Relaxed structures: Pnna SnWO4(010) on R-3c IrF3(01-12)

1 cell of SnWO4(010) on 1 of IrF3(01-12), with [001] along [2-1-10]; the film is strained by −1.8% and −4.0% in the plane and +2.1% along its normal. The learned potential PET-MAD placed the film on the substrate, for up to three pairs of terminations. DFT then relaxed up to 6 Å on each side of the interface, with the rest of the substrate held and the rest of the film rigid, and the same atoms of each slab alone.

The interface (36 F, 12 Ir, 32 O, 8 Sn and 8 W atoms), relaxed in r2SCAN+rVV10:
96
Lattice="4.8882 0 0 0 5.3411 0 0 0 60.48" pbc="T T F"
F 3.962 2.572 7.691
F 0.706 0.537 8.681
F 1.525 3.2 8.703
Ir 4.795 2.254 9.381
Ir 2.336 4.909 9.377
F 3.151 1.306 10.01
F 4.015 3.982 10.013
F 0.826 1.972 11.194
F 1.572 4.66 11.193
F 4.098 0.012 12.353
F 3.241 2.683 12.357
Ir 0 1.739 13
Ir 2.449 4.412 12.996
F 1.655 0.795 13.642
F 0.789 3.466 13.642
F 4.023 1.518 14.803
F 3.309 4.189 14.803
F 1.655 2.24 15.964
F 0.789 4.911 15.964
Ir 0 1.301 16.6
Ir 2.444 3.972 16.6
F 3.234 0.362 17.236
F 4.099 3.032 17.236
F 0.865 1.084 18.397
F 1.579 3.755 18.397
F 3.234 1.807 19.558
F 4.099 4.477 19.558
Ir 0 0.867 20.194
Ir 2.444 3.538 20.194
F 0.789 2.599 20.83
F 1.655 5.269 20.83
F 4.023 0.651 21.991
F 3.309 3.321 21.991
F 1.655 1.373 23.152
F 0.789 4.044 23.152
Ir 0.002 0.433 23.792
Ir 2.446 3.096 23.792
F 4.096 2.158 24.437
F 3.238 4.829 24.432
F 0.847 0.236 25.587
F 1.598 2.799 25.598
F 4.092 3.59 26.718
F 3.238 0.894 26.803
Ir 2.469 2.644 27.401
Ir 4.863 5.28 27.476
F 1.72 4.404 28.003
F 0.824 1.685 28.106
F 3.27 2.687 29.256
Sn 4.228 4.581 29.83
O 4.875 0.939 30.841
O 0.824 3.624 30.791
O 3.156 4.662 31.659
O 2.64 2.046 31.907
W 1.656 3.73 32.423
W 4.092 1.137 32.451
O 0.745 5.163 33.04
O 0.205 2.514 33.087
O 3.351 0.58 34.123
O 2.433 3.335 34.139
Sn 1.782 1.488 35.329
Sn 4.028 4.157 35.332
O 3.365 2.2 36.662
O 2.449 4.88 36.665
O 0.406 0.675 37.793
O 0.516 3.351 37.793
W 4.101 1.883 38.344
W 1.714 4.554 38.347
O 2.739 0.876 38.972
O 3.078 3.545 38.971
O 4.883 2.139 40.098
O 0.928 4.802 40.098
Sn 1.581 1.297 41.291
Sn 4.226 3.964 41.289
O 0.007 0.58 42.623
O 0.911 3.252 42.626
O 2.95 2.093 43.735
O 2.864 4.76 43.743
W 4.151 0.898 44.301
W 1.657 3.569 44.304
O 0.608 1.924 44.936
O 0.309 4.59 44.939
O 3.363 0.641 46.051
O 2.447 3.309 46.053
Sn 1.782 1.488 47.246
Sn 4.028 4.157 47.249
O 3.409 2.248 48.45
O 2.42 4.958 48.49
O 0.158 0.376 49.598
O 0.741 3.055 49.61
W 4.131 1.807 50.15
W 1.749 4.437 50.186
O 3.229 3.588 50.697
O 2.558 1.003 50.772
O 4.844 1.892 51.847
O 1.079 4.665 51.886
Sn 1.64 1.143 52.764

The strained slab of Pnna SnWO4(010) alone (32 O, 8 Sn and 8 W atoms), relaxed in r2SCAN+rVV10:
48
Lattice="4.8882 0 0 0 5.3411 0 0 0 36" pbc="T T F"
Sn 4.144 4.387 6.569
O 4.737 0.873 7.404
O 0.974 3.656 7.439
O 3.232 4.578 8.542
O 2.631 2.005 8.601
W 4.078 1.07 9.108
W 1.653 3.704 9.149
O 0.199 2.482 9.696
O 0.762 5.176 9.696
O 3.376 0.597 10.824
O 2.403 3.304 10.877
Sn 1.777 1.462 12.025
Sn 4.023 4.131 12.028
O 3.359 2.174 13.358
O 2.444 4.854 13.361
O 0.401 0.649 14.489
O 0.511 3.325 14.489
W 4.096 1.857 15.04
W 1.709 4.528 15.043
O 2.734 0.85 15.668
O 3.073 3.519 15.667
O 4.878 2.113 16.794
O 0.923 4.776 16.794
Sn 1.576 1.271 17.987
Sn 4.221 3.938 17.984
O 0.002 0.554 19.319
O 0.906 3.226 19.322
O 2.945 2.067 20.43
O 2.859 4.734 20.439
W 4.146 0.872 20.997
W 1.652 3.543 20.999
O 0.603 1.898 21.632
O 0.304 4.564 21.634
O 3.358 0.615 22.747
O 2.442 3.283 22.749
Sn 1.777 1.462 23.942
Sn 4.023 4.131 23.944
O 3.404 2.222 25.145
O 2.416 4.932 25.186
O 0.153 0.35 26.294
O 0.736 3.029 26.306
W 4.127 1.781 26.846
W 1.744 4.411 26.882
O 3.224 3.562 27.392
O 2.553 0.977 27.468
O 4.839 1.866 28.543
O 1.074 4.639 28.582
Sn 1.635 1.117 29.46
